Relaxed structures from a DFT study of one Sb atom on free-standing monolayer 1H-WSe2 with one W vacancy

They can include metastable forms and reference structures, such as a clean host or a free molecule. Learned potentials proposed many of the starting structures, and made any amorphous part.

A slab (SbSe54W26, net moment 1 μB), relaxed in r2SCAN+rVV10:
81
Lattice="14.8463 8.5715 0 -14.8463 8.5715 0 0 0 17" pbc="T T F"
Se -4.939 4.745 6.198
Se 4.936 4.745 6.197
Se -8.251 4.763 6.199
Se -1.645 4.758 6.226
Se 1.643 4.758 6.227
Se 8.249 4.763 6.199
Se -9.904 7.616 6.226
Se -6.597 7.61 6.173
Se -3.294 7.626 6.173
Se -0.001 7.616 6.199
Se 3.292 7.625 6.173
Se 6.594 7.61 6.174
Se 9.902 7.616 6.227
Se -8.269 10.475 6.197
Se -4.959 10.478 6.174
Se -1.642 10.494 6.197
Se 1.64 10.494 6.198
Se 4.956 10.478 6.174
Se 8.267 10.475 6.197
Se -3.3 13.339 6.226
Se 3.298 13.339 6.226
Se -3.257 1.88 6.277
Se 3.255 1.88 6.276
Se -0.001 13.383 6.277
Se -0.001 1.828 6.524
Se -13.26 7.654 6.519
Se 13.261 7.656 6.521
W -4.95 8.571 7.836
W 4.947 8.571 7.837
W -4.947 2.855 7.889
W 4.945 2.855 7.888
W -9.883 5.705 7.891
W -6.589 5.713 7.852
W -3.311 5.744 7.861
W -0.001 5.732 7.892
W 3.308 5.744 7.861
W 6.587 5.712 7.852
W 9.88 5.705 7.892
W -8.218 8.566 7.861
W -1.654 8.582 7.851
W 1.652 8.581 7.852
W 8.216 8.566 7.861
W -6.606 11.421 7.852
W -3.32 11.405 7.86
W -0.001 11.431 7.889
W 3.318 11.405 7.861
W 6.604 11.42 7.852
W -1.688 2.939 7.963
W 1.687 2.938 7.963
W -11.459 8.564 7.962
W 11.456 8.564 7.962
W -1.703 14.211 7.962
W 1.701 14.212 7.962
Se -8.219 4.744 9.527
Se 8.217 4.744 9.528
Se -4.956 4.778 9.531
Se 4.954 4.778 9.531
Se -6.57 7.613 9.517
Se -3.31 7.648 9.517
Se 3.307 7.647 9.518
Se 6.568 7.613 9.517
Se -0.001 7.654 9.527
Se -8.232 10.473 9.531
Se -4.97 10.454 9.517
Se -1.662 10.462 9.531
Se 1.659 10.463 9.532
Se 4.968 10.454 9.517
Se 8.229 10.473 9.531
Se -3.33 1.922 9.599
Se 3.329 1.921 9.599
Se -1.694 4.876 9.58
Se 1.692 4.875 9.579
Se -9.779 7.6 9.579
Se 9.776 7.599 9.579
Se -3.377 13.239 9.579
Se 3.375 13.239 9.58
Se -0.001 13.299 9.598
Se 0 2.341 9.833
Se -12.821 7.401 9.831
Se 12.819 7.401 9.83
Sb -0.001 0 10.827

A slab (SbSe54W26, net moment 1 μB), relaxed in r2SCAN+rVV10:
81
Lattice="14.8463 8.5715 0 -14.8463 8.5715 0 0 0 17" pbc="T T F"
Se -1.838 16.06 5.997
Se 9.792 7.576 6.139
Se -3.37 13.231 6.139
Se -3.257 1.942 6.214
Se -4.955 4.752 6.249
Se -3.307 7.608 6.243
Se 6.559 7.574 6.233
Se -4.988 10.432 6.233
Se -1.65 10.447 6.227
Se 1.657 10.443 6.248
Se 4.954 10.442 6.243
Se 8.242 10.457 6.227
Se -6.651 13.281 6.229
Se 0.072 13.317 6.213
Se 1.639 4.71 6.338
Se 4.909 4.702 6.296
Se -1.637 4.765 6.283
Se -9.928 7.601 6.337
Se -6.62 7.594 6.266
Se 0.003 7.584 6.276
Se 3.286 7.58 6.265
Se -8.3 10.439 6.296
Se 3.329 13.309 6.282
Se 6.59 13.32 6.276
Se -11.61 10.418 6.401
Se 0 1.79 6.588
Se 1.573 16.213 6.583
W 11.446 8.545 7.739
W -1.703 14.179 7.739
W -4.961 14.257 7.838
W -6.593 5.689 7.93
W -3.314 5.722 7.922
W 6.582 5.684 7.918
W 4.946 8.541 7.916
W 8.226 8.531 7.877
W -4.958 8.551 7.916
W -1.659 8.562 7.912
W 1.649 8.555 7.93
W -6.613 11.396 7.918
W -3.326 11.396 7.877
W -0.004 11.412 7.893
W 3.317 11.378 7.921
W 6.604 11.392 7.912
W 9.901 11.4 7.893
W -1.675 2.925 7.988
W -0.009 5.708 7.978
W 3.3 5.709 7.966
W -8.233 8.541 7.966
W -9.914 11.397 8.002
W 1.715 14.197 7.985
W 4.959 14.248 7.977
W 1.661 2.891 8.087
W -11.493 8.53 8.085
Se -1.254 16.398 8.749
Se 9.929 7.584 9.501
Se 11.538 10.386 9.534
Se -3.294 13.345 9.5
Se -0.062 13.337 9.533
Se -4.948 4.72 9.579
Se -1.708 4.831 9.64
Se 4.965 4.761 9.628
Se -6.567 7.585 9.607
Se -3.309 7.626 9.586
Se -0.014 7.641 9.604
Se 3.304 7.63 9.607
Se 6.607 7.593 9.574
Se 4.969 10.431 9.585
Se 8.259 10.428 9.557
Se -8.221 10.457 9.628
Se -4.948 10.464 9.574
Se -1.666 10.476 9.557
Se 1.633 10.465 9.579
Se 3.349 13.215 9.638
Se -6.578 13.323 9.553
Se 6.63 13.277 9.604
Se 1.671 4.845 9.683
Se -9.796 7.562 9.682
Se -11.53 10.462 9.72
Se -0.042 2.273 9.963
Se 1.965 15.937 9.963
Sb -0.158 17.029 11.003

A slab (SbSe54W26, net moment 1 μB), relaxed in r2SCAN+rVV10:
81
Lattice="14.8463 8.5715 0 -14.8463 8.5715 0 0 0 17" pbc="T T F"
Sb 0 -0.001 6.173
Se -0.002 2.342 7.167
Se -12.819 7.4 7.169
Se 12.818 7.402 7.167
Se -3.331 1.922 7.402
Se 3.328 1.921 7.401
Se -1.695 4.876 7.42
Se 1.692 4.876 7.42
Se -9.777 7.6 7.422
Se 9.776 7.599 7.422
Se -3.377 13.239 7.42
Se 3.376 13.238 7.42
Se -0.001 13.299 7.402
Se -8.219 4.744 7.473
Se 8.217 4.744 7.473
Se -4.956 4.778 7.469
Se 4.954 4.778 7.469
Se -6.57 7.613 7.483
Se -3.31 7.648 7.483
Se 3.308 7.648 7.482
Se 6.568 7.613 7.483
Se -0.001 7.654 7.472
Se -8.232 10.473 7.469
Se -4.97 10.454 7.483
Se -1.662 10.463 7.468
Se 1.66 10.463 7.469
Se 4.968 10.453 7.484
Se 8.23 10.473 7.469
W -1.689 2.94 9.037
W 1.687 2.939 9.036
W -11.458 8.564 9.038
W 11.456 8.564 9.037
W -1.704 14.212 9.037
W 1.702 14.211 9.037
W -4.948 2.855 9.112
W 4.945 2.855 9.112
W -9.883 5.704 9.109
W -6.589 5.712 9.149
W -3.311 5.744 9.139
W -0.001 5.732 9.108
W 3.309 5.744 9.139
W 6.587 5.712 9.149
W 9.881 5.705 9.109
W -8.217 8.566 9.14
W -1.654 8.582 9.148
W 1.653 8.581 9.148
W 8.216 8.566 9.14
W -6.607 11.421 9.149
W -3.32 11.405 9.139
W -0.001 11.431 9.111
W 3.318 11.405 9.14
W 6.605 11.42 9.149
W -4.949 8.571 9.164
W 4.948 8.571 9.164
Se -0.002 1.829 10.477
Se 13.259 7.655 10.479
Se 1.583 16.227 10.478
Se -3.257 1.88 10.724
Se 3.255 1.879 10.724
Se -0.001 13.383 10.723
Se -4.938 4.745 10.803
Se 4.936 4.745 10.802
Se -8.251 4.763 10.802
Se -1.645 4.758 10.774
Se 1.643 4.758 10.773
Se 8.249 4.763 10.802
Se -9.904 7.616 10.774
Se -6.596 7.61 10.827
Se -3.294 7.626 10.826
Se -0.001 7.616 10.8
Se 3.292 7.626 10.827
Se 6.595 7.61 10.827
Se 9.902 7.616 10.774
Se -8.269 10.475 10.803
Se -4.958 10.478 10.826
Se -1.642 10.494 10.803
Se 1.639 10.494 10.803
Se 4.957 10.478 10.827
Se 8.267 10.475 10.804
Se -3.3 13.339 10.774
Se 3.298 13.34 10.775

A slab (SbSe54W26, net moment 1 μB), relaxed in r2SCAN+rVV10:
81
Lattice="14.8463 8.5715 0 -14.8463 8.5715 0 0 0 17" pbc="T T F"
Sb -0.001 0.16 5.997
Se -12.839 7.437 7.034
Se 12.837 7.437 7.034
Se -3.381 13.239 7.313
Se 3.379 13.239 7.313
Se -0.001 13.291 7.276
Se -4.922 4.741 7.438
Se 4.92 4.741 7.438
Se -9.791 7.6 7.357
Se -6.57 7.589 7.41
Se -3.292 7.589 7.421
Se -0.001 7.571 7.442
Se 3.29 7.589 7.421
Se 6.568 7.589 7.41
Se 9.789 7.6 7.357
Se -4.976 10.431 7.389
Se -1.661 10.427 7.367
Se 1.659 10.427 7.367
Se 4.974 10.431 7.389
Se -8.267 10.461 7.416
Se 8.265 10.461 7.416
Se -6.644 13.299 7.392
Se 6.642 13.299 7.392
Se -3.245 1.922 7.463
Se 3.243 1.922 7.463
Se -1.623 4.715 7.495
Se 1.621 4.715 7.495
Se -0.001 1.421 8.251
W -1.694 14.224 8.911
W 1.692 14.224 8.911
W -11.458 8.523 9.01
W 11.456 8.523 9.01
W -3.315 11.395 9.029
W -0.001 11.423 8.994
W 3.313 11.395 9.029
W -4.969 14.261 9.018
W 4.966 14.261 9.018
W -6.583 5.692 9.083
W -3.296 5.718 9.118
W 3.294 5.718 9.118
W 6.581 5.692 9.083
W -8.216 8.546 9.074
W 8.214 8.546 9.074
W -4.944 8.554 9.079
W -1.652 8.566 9.077
W 1.65 8.566 9.077
W 4.942 8.554 9.079
W -9.906 11.405 9.103
W -6.605 11.402 9.066
W 6.603 11.402 9.066
W 9.904 11.405 9.103
W -0.001 5.704 9.158
W -1.696 2.922 9.258
W 1.694 2.922 9.258
Se -1.572 16.212 10.411
Se 1.57 16.212 10.411
Se -0.001 13.382 10.595
Se -9.882 7.571 10.714
Se 9.88 7.571 10.714
Se -8.236 10.451 10.747
Se -4.942 10.472 10.73
Se -1.638 10.505 10.699
Se 1.636 10.505 10.699
Se 4.94 10.472 10.73
Se 8.233 10.451 10.747
Se -6.587 13.313 10.719
Se -3.281 13.333 10.658
Se 3.279 13.333 10.658
Se 6.585 13.313 10.719
Se -4.955 4.741 10.769
Se 4.953 4.741 10.769
Se -6.586 7.596 10.752
Se -3.3 7.64 10.762
Se 3.298 7.64 10.762
Se 6.584 7.596 10.752
Se -0.001 7.656 10.766
Se -11.518 10.386 10.783
Se 11.515 10.386 10.783
Se -1.685 4.84 10.857
Se 1.683 4.84 10.857
Se -0.001 2.101 11.003

A slab (SbSe54W26, net moment 1 μB), relaxed in r2SCAN+rVV10:
81
Lattice="14.8463 8.5715 0 -14.8463 8.5715 0 0 0 17" pbc="T T F"
Se 3.295 1.903 6.828
Se -0.059 2.148 6.802
Se 8.211 4.741 6.837
Se -4.942 4.766 6.835
Se 1.651 4.825 6.821
Se 4.93 4.756 6.835
Se -1.68 4.888 6.803
Se -9.843 7.589 6.821
Se -6.59 7.61 6.828
Se 3.295 7.631 6.828
Se 6.576 7.598 6.829
Se 9.815 7.577 6.802
Se -3.315 7.66 6.828
Se -0.004 7.66 6.837
Se 4.976 10.442 6.827
Se -8.262 10.464 6.835
Se -4.978 10.468 6.829
Se -1.66 10.492 6.836
Se 1.656 10.48 6.834
Se 8.256 10.46 6.836
Se 3.393 13.244 6.802
Se -3.377 13.283 6.802
Se 6.632 13.31 6.836
Se 1.831 16.018 6.801
Se 13.083 7.554 6.884
Se 11.556 10.467 6.865
Se -0.004 13.346 6.864
Sb 0.246 0.141 8.496
W 4.934 2.849 8.5
W -4.946 2.857 8.5
W 1.698 2.948 8.499
W -1.696 3.044 8.499
W -6.581 5.713 8.501
W 3.291 5.742 8.501
W 6.571 5.704 8.502
W 9.86 5.693 8.501
W -3.312 5.771 8.501
W -0.014 5.761 8.5
W 8.217 8.543 8.501
W 11.405 8.51 8.499
W -11.444 8.568 8.498
W -8.228 8.551 8.501
W -4.964 8.578 8.502
W -1.666 8.598 8.502
W 1.657 8.588 8.501
W 4.947 8.555 8.501
W -6.621 11.411 8.502
W -3.339 11.417 8.501
W 0.001 11.431 8.5
W 3.342 11.389 8.5
W 6.613 11.402 8.501
W -1.775 14.193 8.499
W 1.788 14.152 8.498
W 4.982 14.25 8.5
Se 13.085 7.555 10.112
Se 11.557 10.466 10.134
Se -0.004 13.348 10.133
Se 3.293 1.901 10.17
Se -0.059 2.146 10.193
Se 8.211 4.741 10.166
Se -4.942 4.765 10.167
Se 1.65 4.823 10.179
Se 4.929 4.755 10.167
Se -1.68 4.886 10.198
Se -9.844 7.589 10.178
Se -6.591 7.61 10.175
Se 3.295 7.63 10.175
Se 6.577 7.599 10.174
Se 9.816 7.578 10.198
Se -3.314 7.659 10.175
Se -0.004 7.659 10.165
Se 4.976 10.443 10.174
Se -8.264 10.463 10.167
Se -4.978 10.468 10.174
Se -1.659 10.493 10.166
Se 1.656 10.481 10.167
Se 8.257 10.46 10.165
Se 3.392 13.246 10.197
Se -3.376 13.284 10.199
Se 6.631 13.311 10.165
Se 1.83 16.019 10.193
